Relaxed structures: Pd(111) on Ta2O5(110) (B-type pentoxide structure)

The metal film is strained to fit the substrate, and the learned potential PET-MAD placed it. DFT then relaxed the substrate's upper half and the film's two nearest planes, with the rest of the film rigid.

The substrate's slab alone (60 O and 24 Ta atoms), relaxed in r2SCAN+rVV10:
84
Lattice="5.5122 0 0 0.8067 19.9567 0 0 0 28.0591" pbc="T T F"
O 5.238 4.627 5.5
O 3.67 11.279 5.5
O 2.101 17.931 5.5
O 0.276 0.993 5.628
O 4.22 7.646 5.628
O 2.652 14.298 5.628
Ta 0.214 2.833 6.097
Ta 4.157 9.485 6.097
Ta 2.589 16.138 6.097
O 2.724 0.577 6.55
O 1.156 7.229 6.55
O 5.099 13.881 6.55
O 1.899 3.075 6.663
Ta 5.02 6.116 6.748
O 5.842 9.727 6.663
Ta 3.451 12.768 6.748
O 4.274 16.38 6.663
Ta 1.883 19.42 6.748
O 4.558 2.713 7.479
O 2.99 9.365 7.479
O 1.421 16.017 7.479
O 3.505 5.5 7.644
O 1.936 12.152 7.644
O 5.88 18.804 7.644
Ta 2.895 1.831 7.968
Ta 1.326 8.483 7.968
Ta 5.27 15.136 7.968
O 0.696 5.204 8.106
O 4.64 11.856 8.106
O 3.071 18.509 8.106
O 1.092 0.965 8.439
O 5.036 7.617 8.439
O 3.467 14.269 8.439
O 3.882 0.627 9.082
O 2.314 7.279 9.082
O 0.745 13.931 9.082
O 2.566 3.295 9.241
Ta 2.202 5.169 9.203
O 0.997 9.947 9.241
Ta 0.634 11.821 9.203
O 4.941 16.599 9.241
Ta 4.577 18.474 9.203
Ta 0.146 1.119 10.227
O 5.388 2.957 10.177
O 4.007 5.627 10.222
Ta 4.089 7.771 10.227
O 3.82 9.61 10.177
O 2.439 12.279 10.222
Ta 2.521 14.424 10.227
O 2.252 16.262 10.177
O 0.87 18.931 10.222
O 1.281 5.306 10.94
O 5.225 11.958 10.94
O 3.656 18.611 10.94
O 1.683 1.063 11.292
O 5.627 7.715 11.292
O 4.058 14.367 11.292
Ta 4.984 4.466 11.387
Ta 3.415 11.119 11.387
Ta 1.847 17.771 11.387
O 4.392 0.755 11.743
O 2.823 7.407 11.743
O 1.255 14.059 11.743
O 3.33 3.563 11.882
O 1.762 10.216 11.882
O 5.705 16.868 11.882
Ta 2.853 0.144 12.632
Ta 1.285 6.796 12.632
Ta 5.228 13.448 12.632
O 0.467 3.208 12.716
O 4.411 9.861 12.716
O 2.842 16.513 12.716
O 5.143 5.695 12.822
O 3.574 12.347 12.822
O 2.006 18.999 12.822
Ta 2.157 3.432 13.263
Ta 0.589 10.084 13.263
Ta 4.532 16.737 13.263
O 2.087 5.271 13.744
O 0.519 11.924 13.744
O 4.462 18.576 13.744
O 2.643 1.638 13.87
O 1.074 8.29 13.87
O 5.018 14.943 13.87

The strained film alone (64 Pd atoms), relaxed in r2SCAN+rVV10:
64
Lattice="5.5122 0 0 0.8067 19.9567 0 0 0 28.0591" pbc="T T F"
Pd 2.102 0.298 16.244
Pd 4.859 0.298 16.244
Pd 0.825 2.792 16.244
Pd 3.581 2.792 16.244
Pd 2.304 5.287 16.244
Pd 5.06 5.287 16.244
Pd 1.027 7.781 16.244
Pd 3.783 7.781 16.244
Pd 2.506 10.276 16.244
Pd 5.262 10.276 16.244
Pd 1.228 12.77 16.244
Pd 3.985 12.77 16.244
Pd 2.707 15.265 16.244
Pd 5.463 15.265 16.244
Pd 1.43 17.76 16.244
Pd 4.186 17.76 16.244
Pd 0.692 1.196 18.45
Pd 3.448 1.196 18.45
Pd 2.171 3.691 18.45
Pd 4.927 3.691 18.45
Pd 0.894 6.185 18.45
Pd 3.65 6.185 18.45
Pd 2.373 8.68 18.45
Pd 5.129 8.68 18.45
Pd 1.096 11.174 18.45
Pd 3.852 11.174 18.45
Pd 2.575 13.669 18.45
Pd 5.331 13.669 18.45
Pd 1.297 16.164 18.45
Pd 4.053 16.164 18.45
Pd 2.776 18.658 18.45
Pd 5.532 18.658 18.45
Pd 2.05 2.085 20.622
Pd 4.806 2.085 20.622
Pd 0.773 4.58 20.622
Pd 3.529 4.58 20.622
Pd 2.252 7.075 20.622
Pd 5.008 7.075 20.622
Pd 0.975 9.569 20.622
Pd 3.731 9.569 20.622
Pd 2.453 12.064 20.622
Pd 5.21 12.064 20.622
Pd 1.176 14.558 20.622
Pd 3.932 14.558 20.622
Pd 2.655 17.053 20.622
Pd 5.411 17.053 20.622
Pd 1.378 19.547 20.622
Pd 4.134 19.547 20.622
Pd 1.983 0.422 22.869
Pd 4.739 0.422 22.869
Pd 0.706 2.917 22.869
Pd 3.462 2.917 22.869
Pd 2.185 5.412 22.869
Pd 4.941 5.412 22.869
Pd 0.907 7.906 22.869
Pd 3.664 7.906 22.869
Pd 2.386 10.401 22.869
Pd 5.142 10.401 22.869
Pd 1.109 12.895 22.869
Pd 3.865 12.895 22.869
Pd 2.588 15.39 22.869
Pd 5.344 15.39 22.869
Pd 1.311 17.884 22.869
Pd 4.067 17.884 22.869
